Relaxed crystal structures

Na2B4O7 (P-1), relaxed in r2SCAN+rVV10:
{"group": "P-1", "cell": {"a": 6.47, "b": 8.525, "c": 10.385, "alpha": 93.44, "beta": 94.92, "gamma": 90.5}, "sites": [["Na", "2i", 0.0319, 0.0361, 0.2652], ["Na", "2i", 0.0526, 0.5801, 0.6444], ["Na", "2i", 0.3223, 0.159, 0.4819], ["Na", "2i", 0.3912, 0.3789, 0.8848], ["B", "2i", 0.1131, 0.3252, 0.0769], ["B", "2i", 0.1543, 0.7326, 0.0933], ["B", "2i", 0.1759, 0.7799, 0.4795], ["B", "2i", 0.247, 0.7425, 0.8692], ["B", "2i", 0.3485, 0.5521, 0.3736], ["B", "2i", 0.3861, 0.8102, 0.3019], ["B", "2i", 0.4321, 0.3203, 0.2314], ["B", "2i", 0.4477, 0.9531, 0.7845], ["O", "2i", 0.0292, 0.8242, 0.552], ["O", "2i", 0.0215, 0.712, 0.8366], ["O", "2i", 0.0512, 0.3136, 0.9447], ["O", "2i", 0.1902, 0.7949, 0.2163], ["O", "2i", 0.1985, 0.6123, 0.4504], ["O", "2i", 0.2826, 0.9086, 0.8474], ["O", "2i", 0.3014, 0.7168, 0.0082], ["O", "2i", 0.311, 0.371, 0.1124], ["O", "2i", 0.32, 0.8763, 0.4271], ["O", "2i", 0.3525, 0.3944, 0.3504], ["O", "2i", 0.3546, 0.6397, 0.7828], ["O", "2i", 0.3987, 0.1495, 0.2458], ["O", "2i", 0.4494, 0.1036, 0.7465], ["O", "2i", 0.474, 0.6526, 0.3187]]}

Rb2B4O7 (Fdd2), relaxed in r2SCAN+rVV10:
{"group": "Fdd2", "cell": {"a": 14.657, "b": 10.553, "c": 8.677}, "sites": [["Rb", "16b", 0.1214, 0.1381, 0.917], ["B", "16b", -0.0077, 0.1097, 0.2065], ["B", "16b", 0.8757, 0.2266, 0.0734], ["O", "16b", 0.0839, 0.1323, 0.2723], ["O", "16b", 0.9648, 0.2258, 0.1258], ["O", "16b", 0.0786, -0.0888, 0.3296], ["O", "8a", 0, 0, 0.1066]]}

Rb2B4O7 (Fdd2), relaxed in r2SCAN+rVV10:
{"group": "Fdd2", "cell": {"a": 16.44, "b": 12.997, "c": 6.782}, "sites": [["Rb", "16b", 0.2279, 0.0988, 0.917], ["B", "16b", -0.0248, 0.0849, 0.1693], ["B", "16b", 0.8572, 0.1953, 0.0546], ["O", "16b", 0.0499, 0.1278, 0.2639], ["O", "16b", 0.938, 0.1724, 0.0712], ["O", "16b", 0.0845, -0.047, 0.321], ["O", "8a", 0, 0, 0.0404]]}

Cs2B4O7 (Fdd2), relaxed in r2SCAN+rVV10:
{"group": "Fdd2", "cell": {"a": 16.157, "b": 13.232, "c": 7.297}, "sites": [["Cs", "16b", 0.2119, 0.0984, 0.917], ["B", "16b", -0.0256, 0.0835, 0.175], ["B", "16b", 0.8586, 0.1964, 0.0575], ["O", "16b", 0.0495, 0.1242, 0.2695], ["O", "16b", 0.9398, 0.171, 0.0819], ["O", "16b", 0.0885, -0.0474, 0.3111], ["O", "8a", 0, 0, 0.0559]]}

K2B4O7 (P-1), relaxed in r2SCAN+rVV10:
{"group": "P-1", "cell": {"a": 6.776, "b": 8.557, "c": 11.388, "alpha": 94.8, "beta": 95.1, "gamma": 91.21}, "sites": [["K", "2i", -0.0054, 0.0032, 0.2726], ["K", "2i", 0.116, 0.5479, 0.6509], ["K", "2i", 0.3101, 0.1602, 0.4838], ["K", "2i", 0.356, 0.3792, 0.8959], ["B", "2i", 0.0678, 0.2951, 0.0812], ["B", "2i", 0.1861, 0.738, 0.0843], ["B", "2i", 0.2037, 0.7617, 0.4612], ["B", "2i", 0.2882, 0.765, 0.8804], ["B", "2i", 0.3579, 0.5343, 0.3569], ["B", "2i", 0.3951, 0.7878, 0.29], ["B", "2i", 0.3994, 0.2942, 0.215], ["B", "2i", 0.4703, 0.9722, 0.7944], ["O", "2i", 0.0754, 0.8114, 0.5346], ["O", "2i", 0.072, 0.7279, 0.8432], ["O", "2i", 0.0121, 0.2863, 0.9591], ["O", "2i", 0.2186, 0.7562, 0.2041], ["O", "2i", 0.2317, 0.5958, 0.4386], ["O", "2i", 0.3241, 0.9291, 0.8608], ["O", "2i", 0.3284, 0.742, 0.0084], ["O", "2i", 0.2609, 0.3307, 0.1136], ["O", "2i", 0.3189, 0.858, 0.3995], ["O", "2i", 0.3415, 0.3786, 0.3265], ["O", "2i", 0.4023, 0.6621, 0.8084], ["O", "2i", 0.3805, 0.125, 0.2352], ["O", "2i", 0.4513, 0.1172, 0.7505], ["O", "2i", 0.4868, 0.6353, 0.3133]]}

Cs2B4O7 (P-1), relaxed in r2SCAN+rVV10:
{"group": "P-1", "cell": {"a": 7.115, "b": 8.807, "c": 12.399, "alpha": 96.73, "beta": 94.71, "gamma": 93.85}, "sites": [["Cs", "2i", -0.0366, 0.002, 0.2737], ["Cs", "2i", 0.184, 0.5477, 0.6406], ["Cs", "2i", 0.3253, 0.1643, 0.4879], ["Cs", "2i", 0.3148, 0.3728, 0.9118], ["B", "2i", 0.0214, 0.2584, 0.0911], ["B", "2i", 0.2018, 0.7741, 0.0707], ["B", "2i", 0.1947, 0.7513, 0.4275], ["B", "2i", 0.3316, 0.7722, 0.8896], ["B", "2i", 0.3335, 0.5326, 0.3247], ["B", "2i", 0.3717, 0.7873, 0.2654], ["B", "2i", 0.3705, 0.2777, 0.2066], ["B", "2i", 0.4908, 0.9732, 0.7982], ["O", "2i", 0.0826, 0.7993, 0.5018], ["O", "2i", 0.1266, 0.72, 0.8464], ["O", "2i", -0.0201, 0.2183, 0.9784], ["O", "2i", 0.2117, 0.7729, 0.1806], ["O", "2i", 0.2193, 0.5908, 0.404], ["O", "2i", 0.3631, 0.9305, 0.867], ["O", "2i", 0.3493, 0.763, 0.0088], ["O", "2i", 0.2064, 0.2789, 0.1255], ["O", "2i", 0.2989, 0.8468, 0.3691], ["O", "2i", 0.3375, 0.3782, 0.3087], ["O", "2i", 0.4562, 0.6722, 0.836], ["O", "2i", 0.3773, 0.1213, 0.2394], ["O", "2i", 0.4712, 0.1131, 0.7595], ["O", "2i", 0.4404, 0.6332, 0.2747]]}

Li2B4O7 (P-1), relaxed in r2SCAN+rVV10:
{"group": "P-1", "cell": {"a": 6.582, "b": 8.562, "c": 9.297, "alpha": 86.2, "beta": 93.56, "gamma": 84.91}, "sites": [["Li", "2i", 0.0075, 0.0449, 0.2771], ["Li", "2i", -0.0124, 0.6141, 0.6499], ["Li", "2i", 0.2986, 0.1152, 0.4776], ["Li", "2i", 0.4271, 0.3797, 0.8798], ["B", "2i", 0.0833, 0.3061, 0.0516], ["B", "2i", 0.1694, 0.7972, 0.1029], ["B", "2i", 0.1473, 0.7848, 0.4978], ["B", "2i", 0.2671, 0.7154, 0.872], ["B", "2i", 0.3097, 0.5734, 0.3662], ["B", "2i", 0.3892, 0.8392, 0.3243], ["B", "2i", 0.3927, 0.341, 0.2106], ["B", "2i", 0.4328, 0.9267, 0.7448], ["O", "2i", -0.018, 0.8294, 0.5634], ["O", "2i", 0.0586, 0.6647, 0.8495], ["O", "2i", 0.0333, 0.224, 0.9326], ["O", "2i", 0.2109, 0.885, 0.2164], ["O", "2i", 0.1678, 0.6255, 0.4615], ["O", "2i", 0.262, 0.8778, 0.8026], ["O", "2i", 0.3189, 0.7277, 0.0278], ["O", "2i", 0.2739, 0.3532, 0.0671], ["O", "2i", 0.3036, 0.8762, 0.4628], ["O", "2i", 0.2848, 0.4309, 0.3175], ["O", "2i", 0.4092, 0.6071, 0.8111], ["O", "2i", 0.3991, 0.1749, 0.2701], ["O", "2i", 0.4296, 0.0816, 0.6947], ["O", "2i", 0.4486, 0.6702, 0.3187]]}

Rb2In4O7 (P-31m), relaxed in r2SCAN+rVV10:
{"group": "P-31m", "cell": {"a": 5.628, "c": 7.328}, "sites": [["Rb", "2d", "1/3", "2/3", 0.5], ["In", "2c", "1/3", "2/3", 0], ["In", "2e", 0, 0, 0.2238], ["O", "1b", 0, 0, 0.5], ["O", "6k", 0.3591, 0, 0.1663]]}

Na2Al4O7 (P-31m), relaxed in r2SCAN+rVV10:
{"group": "P-31m", "cell": {"a": 4.87, "c": 6.446}, "sites": [["Na", "2d", "1/3", "2/3", 0.5], ["Al", "2c", "1/3", "2/3", 0], ["Al", "2e", 0, 0, 0.2346], ["O", "1b", 0, 0, 0.5], ["O", "6k", 0.3516, 0, 0.1657]]}
